Relaxed surfaces of GeGa2Si3Ni3 (Pmmn)

Miller indices refer to the conventional cell with roughly a = 3.9 Å, b = 11.7 Å, c = 5.5 Å. A slab's termination, or an adsorbate's site, needn't be the most stable one. Unless it was free, the lattice is the bulk crystal's, which may come from another functional.

A (031) slab (16 Ga, 8 Ge, 24 Ni and 24 Si atoms), relaxed in r2SCAN:
72
Lattice="3.8639 0 0 0 20.2244 0 0 0 25.1278" pbc="T T F"
Ga 0 4.48 7.031
Ge 0 11.186 7.039
Si 1.932 1.083 7.147
Ga 0 17.967 7.149
Si 1.932 7.79 7.176
Si 1.932 14.551 7.189
Ni 0 8.869 7.74
Ni 0 2.151 7.782
Ni 1.932 12.378 7.849
Ni 0 15.564 7.827
Ni 1.932 5.657 7.925
Ni 1.932 19.186 7.938
Ga 1.932 16.832 8.538
Si 0 0.003 8.609
Ge 1.932 3.344 8.592
Si 0 6.725 8.572
Ga 1.932 10.081 8.591
Si 0 13.395 8.557
Ga 0 2.234 10.212
Si 1.932 5.605 10.204
Ga 0 9.008 10.16
Si 1.932 12.316 10.166
Ge 0 15.705 10.203
Si 1.932 19.068 10.213
Ni 0 6.665 10.914
Ni 0 13.368 10.882
Ni 0 20.106 10.946
Ni 1.932 3.477 11.065
Ni 1.932 10.197 11.089
Ni 1.932 16.909 11.058
Si 0 17.953 11.74
Ga 1.932 1.132 11.756
Si 0 4.509 11.757
Ge 1.932 7.871 11.761
Si 0 11.244 11.754
Ga 1.932 14.57 11.789
Ga 0 13.513 13.339
Si 1.932 3.35 13.37
Ga 0 6.727 13.371
Si 1.932 10.13 13.388
Si 1.932 16.839 13.374
Ge 0 20.212 13.367
Ni 0 17.886 14.039
Ni 0 4.381 14.063
Ni 0 11.174 14.07
Ni 1.932 1.194 14.214
Ni 1.932 7.977 14.182
Ni 1.932 14.715 14.245
Si 0 2.253 14.923
Ga 1.932 5.624 14.916
Si 0 9.015 14.914
Ge 1.932 12.378 14.925
Si 0 15.767 14.962
Ga 1.932 19.075 14.968
Ge 0 4.514 16.536
Si 1.932 7.856 16.519
Ga 0 18.002 16.537
Si 1.932 1.134 16.556
Ga 0 11.251 16.59
Si 1.932 14.688 16.571
Ni 0 2.202 17.203
Ni 0 8.897 17.189
Ni 1.932 5.708 17.346
Ni 1.932 12.519 17.301
Ni 0 15.705 17.279
Ni 1.932 19.214 17.388
Si 0 13.532 17.939
Si 0 0.068 17.951
Si 0 6.775 17.981
Ga 1.932 10.116 17.979
Ga 1.932 3.379 18.097
Ge 1.932 16.897 18.089

A (101) slab (16 Ga, 8 Ge, 24 Ni and 24 Si atoms), relaxed in r2SCAN:
72
Lattice="6.7316 0 0 0 11.6432 0 0 0 25.0923" pbc="T T F"
Si 4.45 0 7.114
Ga 1.148 1.945 7.069
Ge 1.145 5.822 7.052
Ga 1.148 9.698 7.069
Si 4.501 3.862 7.184
Si 4.501 7.781 7.184
Ni 5.533 1.918 7.752
Ni 5.527 5.822 7.797
Ni 5.533 9.725 7.752
Ni 2.33 0 7.913
Ni 2.345 3.901 7.886
Ni 2.345 7.742 7.886
Ge 0.005 0 8.561
Si 3.381 1.95 8.556
Ga 0.024 3.872 8.559
Si 3.37 5.822 8.575
Ga 0.024 7.771 8.559
Si 3.381 9.693 8.556
Si 2.217 0 10.189
Ga 5.644 1.976 10.168
Si 2.275 3.871 10.182
Ge 5.652 5.822 10.193
Si 2.275 7.772 10.182
Ga 5.644 9.668 10.168
Ni 3.291 1.915 10.895
Ni 3.324 5.822 10.903
Ni 3.291 9.728 10.895
Ni 0.083 0 11.048
Ni 0.139 3.904 11.063
Ni 0.139 7.739 11.063
Si 1.142 1.944 11.723
Ga 4.522 3.851 11.748
Si 1.188 5.822 11.744
Ga 4.522 7.792 11.748
Si 1.142 9.7 11.723
Ge 4.5 0 11.754
Si 6.73 0 13.348
Ga 3.396 1.971 13.344
Ge 3.418 5.822 13.338
Ga 3.396 9.672 13.344
Si 0.045 3.878 13.37
Si 0.045 7.765 13.37
Ni 1.048 1.918 14.029
Ni 1.104 5.822 14.044
Ni 1.048 9.725 14.029
Ni 4.594 0 14.19
Ni 4.628 3.906 14.198
Ni 4.628 7.737 14.198
Ge 2.266 0 14.899
Si 5.644 1.95 14.911
Ga 2.275 3.846 14.924
Si 5.702 5.822 14.904
Ga 2.275 7.797 14.924
Si 5.644 9.693 14.911
Si 4.549 0 16.518
Ga 1.163 1.949 16.534
Si 4.537 3.871 16.536
Ge 1.182 5.822 16.532
Si 4.537 7.772 16.536
Ga 1.163 9.694 16.534
Ni 5.573 1.92 17.206
Ni 5.588 5.822 17.179
Ni 5.573 9.723 17.206
Ni 2.392 0 17.296
Ni 2.386 3.904 17.34
Ni 2.386 7.74 17.34
Si 3.417 1.959 17.908
Si 3.417 9.684 17.908
Ge 0.042 0 18.04
Ga 0.039 3.877 18.024
Si 3.469 5.822 17.978
Ga 0.039 7.766 18.024

A (010) slab (4 Ga, 2 Ge, 6 Ni and 6 Si atoms), relaxed in r2SCAN with the first 6 atoms held:
18
Lattice="3.8639 0 0 0 5.5122 0 0 0 23.7074" pbc="T T F"
Ni 1.932 1.463 10.896
Si 0 2.723 10.896
Ge 0 5.49 10.896
Si 1.932 2.733 12.84
Ni 0 3.999 12.812
Ga 1.932 5.51 12.863
Ga 0 5.418 6.903
Ni 1.932 1.495 7.025
Si 0 2.792 7.054
Si 1.932 2.735 8.905
Ga 1.932 5.482 8.873
Ni 0 3.994 9.037
Ni 1.932 1.502 14.732
Ga 0 0.009 14.827
Si 0 2.779 14.825
Si 1.932 2.695 16.695
Ni 0 4.046 16.723
Ge 1.932 0.131 16.846

A (021) slab (12 Ga, 6 Ge, 18 Ni and 18 Si atoms), relaxed in r2SCAN:
54
Lattice="3.8639 0 0 0 16.0344 0 0 0 25.9393" pbc="T T F"
Si 1.932 2.265 7.16
Ni 1.932 0.022 7.516
Ga 1.932 13.702 7.542
Ga 0 5.611 7.666
Ni 0 3.171 7.963
Si 0 0.857 8.333
Si 1.932 8.85 8.438
Ni 1.932 6.606 8.764
Ge 0 12.221 8.809
Ge 1.932 4.201 8.964
Ni 0 9.824 9.173
Si 0 7.555 9.589
Si 1.932 15.5 9.696
Ni 1.932 13.238 10.047
Ga 0 2.769 10.346
Ga 1.932 10.847 10.26
Ni 0 0.335 10.62
Si 0 14.066 10.93
Si 1.932 6.108 10.99
Ni 1.932 3.841 11.415
Ga 1.932 1.406 11.65
Ga 0 9.463 11.596
Ni 0 7.015 11.866
Si 0 4.74 12.283
Si 1.932 12.705 12.299
Ni 1.932 10.453 12.73
Ge 1.932 8.043 12.933
Ge 0 16.008 13.006
Ni 0 13.599 13.209
Si 0 11.347 13.641
Si 1.932 3.277 13.656
Ni 1.932 1.002 14.073
Ga 0 6.611 14.29
Ga 1.932 14.589 14.343
Ni 0 4.176 14.524
Si 0 1.909 14.949
Si 1.932 9.985 15.01
Ni 1.932 7.683 15.32
Ga 1.932 5.248 15.593
Ga 0 13.205 15.68
Ni 0 10.814 15.892
Si 0 8.552 16.244
Si 1.932 0.462 16.351
Ni 1.932 14.228 16.766
Ge 0 3.816 16.976
Ge 1.932 11.831 17.13
Ni 0 1.411 17.176
Si 0 15.202 17.502
Si 1.932 7.16 17.606
Ni 1.932 4.846 17.977
Ga 1.932 2.406 18.274
Ni 0 7.995 18.423
Ga 0 10.35 18.397
Si 0 5.753 18.779

A (100) slab (12 Ga, 6 Ge, 18 Ni and 18 Si atoms), relaxed in r2SCAN:
54
Lattice="5.5122 0 0 0 11.6432 0 0 0 23.6397" pbc="T T F"
Ga 5.392 1.951 6.849
Ga 5.392 9.693 6.849
Ge 5.381 5.822 6.874
Ni 1.46 0 6.992
Si 2.761 1.966 6.992
Ni 1.482 3.928 6.98
Si 2.858 5.822 7.045
Ni 1.482 7.715 6.98
Si 2.761 9.677 6.992
Si 2.733 0 8.84
Ge 5.463 0 8.845
Si 2.751 3.871 8.857
Ga 5.487 3.884 8.85
Si 2.751 7.772 8.857
Ga 5.487 7.759 8.85
Ni 3.987 1.926 8.975
Ni 4.012 5.822 9.042
Ni 3.987 9.717 8.975
Ni 1.472 0 10.779
Ga 5.511 1.966 10.837
Ni 1.501 3.901 10.822
Ni 1.501 7.742 10.822
Ga 5.511 9.678 10.837
Si 2.732 1.951 10.889
Ge 0.015 5.822 10.882
Si 2.765 5.822 10.931
Si 2.732 9.692 10.889
Si 2.747 0 12.709
Ge 5.498 0 12.758
Ni 4.011 1.92 12.818
Ga 0.001 3.856 12.803
Si 2.78 3.87 12.751
Ga 0.001 7.787 12.803
Si 2.78 7.773 12.751
Ni 4.011 9.723 12.818
Ni 4.04 5.822 12.861
Ni 1.5 0 14.598
Ni 1.526 3.895 14.664
Ni 1.526 7.748 14.664
Ga 0.025 1.938 14.789
Si 2.762 1.951 14.783
Ge 0.049 5.822 14.794
Si 2.779 5.822 14.8
Ga 0.025 9.706 14.789
Si 2.762 9.693 14.783
Si 2.655 0 16.595
Si 2.751 3.856 16.647
Ni 4.052 5.822 16.647
Si 2.751 7.787 16.647
Ni 4.031 1.894 16.659
Ni 4.031 9.749 16.659
Ge 0.131 0 16.766
Ga 0.12 3.871 16.791
Ga 0.12 7.772 16.791
